Relaxed structures: Im-3m Ta(110) on Fd-3m Mg2GeO4(110)

6 cells of Ta(110) on 1 of Mg2GeO4(110), with [1-1-1] along [1-10]; the film is strained by +1.9% and +1.9% in the plane and −2.1% along its normal. The learned potential PET-MAD placed the film on the substrate, for up to three pairs of terminations. DFT then relaxed up to 6 Å on each side of the interface, with the rest of the substrate held and the rest of the film rigid, and the same atoms of each slab alone.

The interface (Ge14Mg28O56Ta30), relaxed in r2SCAN+rVV10:
128
Lattice="5.813 0 0 0 8.2208 0 0 0 44.8" pbc="T T F"
O 2.907 1.043 6.981
Mg 2.905 7.395 7.008
O 2.904 5.51 7.069
Ge 2.905 2.056 8.362
Mg 1.589 5.014 8.383
Mg 4.221 5.012 8.382
O 1.411 7.191 8.384
O 4.403 7.188 8.383
O 1.477 3.071 8.466
O 4.332 3.071 8.468
Ge 0 8.011 8.853
Mg 5.812 3.098 9.76
O 5.811 5.191 9.788
O 2.906 0.982 9.896
O 2.906 5.163 9.941
Mg 2.905 7.173 9.892
O -0.001 1.071 9.971
Ge 2.906 4.101 11.347
Ge 5.811 6.112 11.33
O 1.418 7.195 11.305
O 4.393 7.195 11.306
Mg 1.488 1.073 11.362
Mg 4.324 1.074 11.362
O 1.438 3.105 11.356
O 4.374 3.105 11.355
O 0 1.03 12.798
O 2.907 1.026 12.798
Mg 0 3.083 12.801
O 0 5.136 12.803
O 2.907 5.14 12.803
Mg 2.907 7.193 12.801
Ge 0 0 14.254
Ge 2.907 2.055 14.254
O 1.45 3.085 14.254
O 4.362 3.085 14.254
Mg 1.453 5.138 14.254
Mg 4.36 5.138 14.254
O 1.456 7.191 14.254
O 4.357 7.191 14.254
O 0 1.03 15.71
O 2.907 1.026 15.71
Mg 0 3.083 15.707
O 0 5.136 15.704
O 2.907 5.14 15.704
Mg 2.907 7.193 15.707
Mg 1.453 1.028 17.16
Mg 4.36 1.028 17.16
O 1.45 3.081 17.16
O 4.362 3.081 17.16
Ge 2.907 4.11 17.16
Ge 0 6.166 17.16
O 1.456 7.195 17.16
O 4.357 7.195 17.16
O 0 1.03 18.611
O 2.907 1.026 18.611
Mg 0 3.083 18.614
O 0 5.136 18.616
O 2.907 5.14 18.616
Mg 2.907 7.193 18.614
Ge 0 0 20.067
Ge 2.907 2.055 20.067
O 1.45 3.085 20.067
O 4.362 3.085 20.067
Mg 1.453 5.138 20.067
Mg 4.36 5.138 20.067
O 1.456 7.191 20.067
O 4.357 7.191 20.067
O 0 1.03 21.523
O 2.907 1.026 21.523
Mg 0 3.083 21.52
O 0 5.136 21.517
O 2.907 5.14 21.517
Mg 2.907 7.193 21.52
O 1.442 7.189 22.939
O 4.362 7.186 22.935
Mg 1.429 1.025 22.998
Mg 4.382 1.022 22.994
O 1.452 3.079 23.001
O 4.364 3.078 23
Ge 2.909 4.092 22.952
Ge 5.808 6.157 22.98
Mg 2.893 7.138 24.316
O 2.908 1.024 24.443
O 0 5.124 24.434
O 2.906 5.12 24.407
O 5.805 1.038 24.475
Mg 0.017 3.053 24.551
Ge 2.954 2.214 25.75
O 4.339 7.147 25.734
Mg 1.463 5.135 25.825
O 1.388 7.158 25.777
O 4.371 3.203 25.936
Mg 4.354 5.166 25.869
O 1.506 3.155 25.962
Ge 5.769 0.076 26.068
Mg 2.878 7.542 26.919
O 3.08 1.277 27.304
O 2.733 5.391 27.474
Ta 4.788 0.733 28.744
Ta 2.812 3.642 28.779
Ta 1.004 6.242 28.9
Ta 1.806 0.836 28.985
Ta 5.745 3.508 28.963
Ta 3.992 6.246 29.05
Ta 0.916 2.172 31.134
Ta 3.83 2.169 31.067
Ta 1.917 4.88 31.1
Ta 4.851 4.88 31.148
Ta 5.769 7.641 31.098
Ta 2.87 7.664 31.165
Ta 1.899 0.792 33.398
Ta 4.806 0.792 33.398
Ta 2.868 3.532 33.398
Ta 5.775 3.532 33.398
Ta 0.931 6.273 33.398
Ta 3.837 6.273 33.398
Ta 0.936 2.165 35.722
Ta 3.842 2.165 35.722
Ta 1.904 4.905 35.722
Ta 4.811 4.905 35.722
Ta 2.873 7.645 35.722
Ta 5.78 7.645 35.722
Ta 1.911 0.796 37.876
Ta 4.817 0.796 37.876
Ta 2.879 3.537 37.876
Ta 5.786 3.537 37.876
Ta 0.942 6.277 37.876
Ta 3.848 6.277 37.876

The strained slab of Im-3m Ta(110) alone (Ta30), relaxed in r2SCAN+rVV10:
30
Lattice="5.813 0 0 0 8.2208 0 0 0 22.4" pbc="T T F"
Ta 1.884 0.746 6.74
Ta 4.79 0.746 6.741
Ta 2.853 3.486 6.741
Ta 5.759 3.486 6.74
Ta 0.915 6.226 6.741
Ta 3.822 6.226 6.74
Ta 0.915 2.116 8.917
Ta 3.822 2.116 8.917
Ta 1.884 4.856 8.917
Ta 4.79 4.856 8.917
Ta 2.853 7.596 8.917
Ta 5.759 7.596 8.917
Ta 1.884 0.746 11.201
Ta 4.79 0.746 11.201
Ta 2.853 3.486 11.201
Ta 5.759 3.486 11.201
Ta 0.915 6.226 11.201
Ta 3.821 6.226 11.201
Ta 0.92 2.118 13.525
Ta 3.826 2.118 13.525
Ta 1.889 4.858 13.525
Ta 4.795 4.858 13.525
Ta 2.857 7.599 13.525
Ta 5.764 7.599 13.525
Ta 1.895 0.75 15.68
Ta 4.801 0.75 15.68
Ta 2.864 3.49 15.68
Ta 5.77 3.49 15.68
Ta 0.926 6.23 15.68
Ta 3.832 6.23 15.68

The interface (Ge14Mg28O56Ta30), relaxed in r2SCAN+rVV10:
128
Lattice="5.813 0 0 0 8.2208 0 0 0 44.8" pbc="T T F"
O 5.525 0.49 6.847
Mg 3.732 8.115 6.919
O 2.497 1.212 7.179
O 1.515 7.002 8.446
O 4.389 6.987 8.43
Ge 0.138 8.104 8.381
Ge 2.799 2.208 8.52
O 4.234 3.234 8.516
O 1.434 3.309 8.571
Mg 1.44 5.15 8.915
Mg 4.329 5.1 8.858
Mg 5.754 2.958 9.804
O 0.042 0.932 9.854
Mg 2.935 7.283 9.894
O 2.915 1.078 9.973
O 5.776 5.124 10.117
O 2.908 5.2 10.146
Mg 1.46 1.031 11.413
Mg 4.362 1.029 11.418
O 1.438 3.066 11.447
O 4.372 3.061 11.439
O 1.457 7.21 11.44
O 4.354 7.224 11.442
Ge 2.903 4.057 11.507
Ge 5.807 6.214 11.51
O 0 1.03 12.905
O 2.907 1.026 12.905
Mg 0 3.083 12.907
O 0 5.136 12.91
O 2.907 5.14 12.91
Mg 2.907 7.193 12.907
Ge 0 0 14.361
Ge 2.907 2.055 14.361
O 1.45 3.085 14.361
O 4.362 3.085 14.361
Mg 1.453 5.138 14.361
Mg 4.36 5.138 14.361
O 1.456 7.191 14.361
O 4.357 7.191 14.361
O 0 1.03 15.817
O 2.907 1.026 15.817
Mg 0 3.083 15.814
O 0 5.136 15.811
O 2.907 5.14 15.811
Mg 2.907 7.193 15.814
Mg 1.453 1.028 17.267
Mg 4.36 1.028 17.267
O 1.45 3.081 17.267
O 4.362 3.081 17.267
Ge 2.907 4.11 17.267
Ge 0 6.166 17.267
O 1.456 7.195 17.267
O 4.357 7.195 17.267
O 0 1.03 18.718
O 2.907 1.026 18.718
Mg 0 3.083 18.72
O 0 5.136 18.723
O 2.907 5.14 18.723
Mg 2.907 7.193 18.72
Ge 0 0 20.174
Ge 2.907 2.055 20.174
O 1.45 3.085 20.174
O 4.362 3.085 20.174
Mg 1.453 5.138 20.174
Mg 4.36 5.138 20.174
O 1.456 7.191 20.174
O 4.357 7.191 20.174
O 0 1.03 21.63
O 2.907 1.026 21.63
Mg 0 3.083 21.627
O 0 5.136 21.624
O 2.907 5.14 21.624
Mg 2.907 7.193 21.627
O 1.442 7.191 23.05
Mg 1.456 1.042 23.08
Mg 4.363 1.04 23.076
O 1.455 3.092 23.095
O 4.365 3.091 23.103
Ge 2.911 4.111 23.088
Ge 0 6.145 23.089
O 4.371 7.19 23.054
Mg 2.9 7.122 24.43
O 0 1.058 24.518
O 2.917 1.013 24.559
Mg 0.022 3.092 24.635
O 2.916 5.119 24.566
O 0.002 5.154 24.573
Ge 2.952 2.186 25.911
O 1.406 7.173 25.857
O 4.331 7.197 25.868
Ge 5.784 8.201 25.912
O 1.506 3.129 26.001
O 4.408 3.129 26.041
Mg 1.452 5.097 26.059
Mg 4.387 5.127 26.091
Mg 2.843 7.543 27.103
O 0.002 0.802 27.483
O 2.909 1.284 27.494
Ta 2.428 3.443 29.047
Ta 5.351 3.582 28.957
Ta 1.443 0.691 29.128
Ta 4.393 0.712 29.092
Ta 0.594 6.11 29.112
Ta 3.504 6.071 29.272
Ta 0.504 2.09 31.274
Ta 3.423 2.072 31.31
Ta 1.53 4.792 31.31
Ta 4.46 4.754 31.349
Ta 5.402 7.542 31.321
Ta 2.497 7.568 31.366
Ta 1.53 0.703 33.595
Ta 4.437 0.703 33.595
Ta 2.499 3.443 33.595
Ta 5.406 3.443 33.595
Ta 0.562 6.184 33.595
Ta 3.468 6.184 33.595
Ta 0.567 2.076 35.92
Ta 3.473 2.076 35.92
Ta 1.535 4.816 35.92
Ta 4.442 4.816 35.92
Ta 2.504 7.556 35.92
Ta 5.411 7.556 35.92
Ta 1.542 0.707 38.074
Ta 4.448 0.707 38.074
Ta 2.51 3.448 38.074
Ta 5.417 3.448 38.074
Ta 0.573 6.188 38.074
Ta 3.479 6.188 38.074
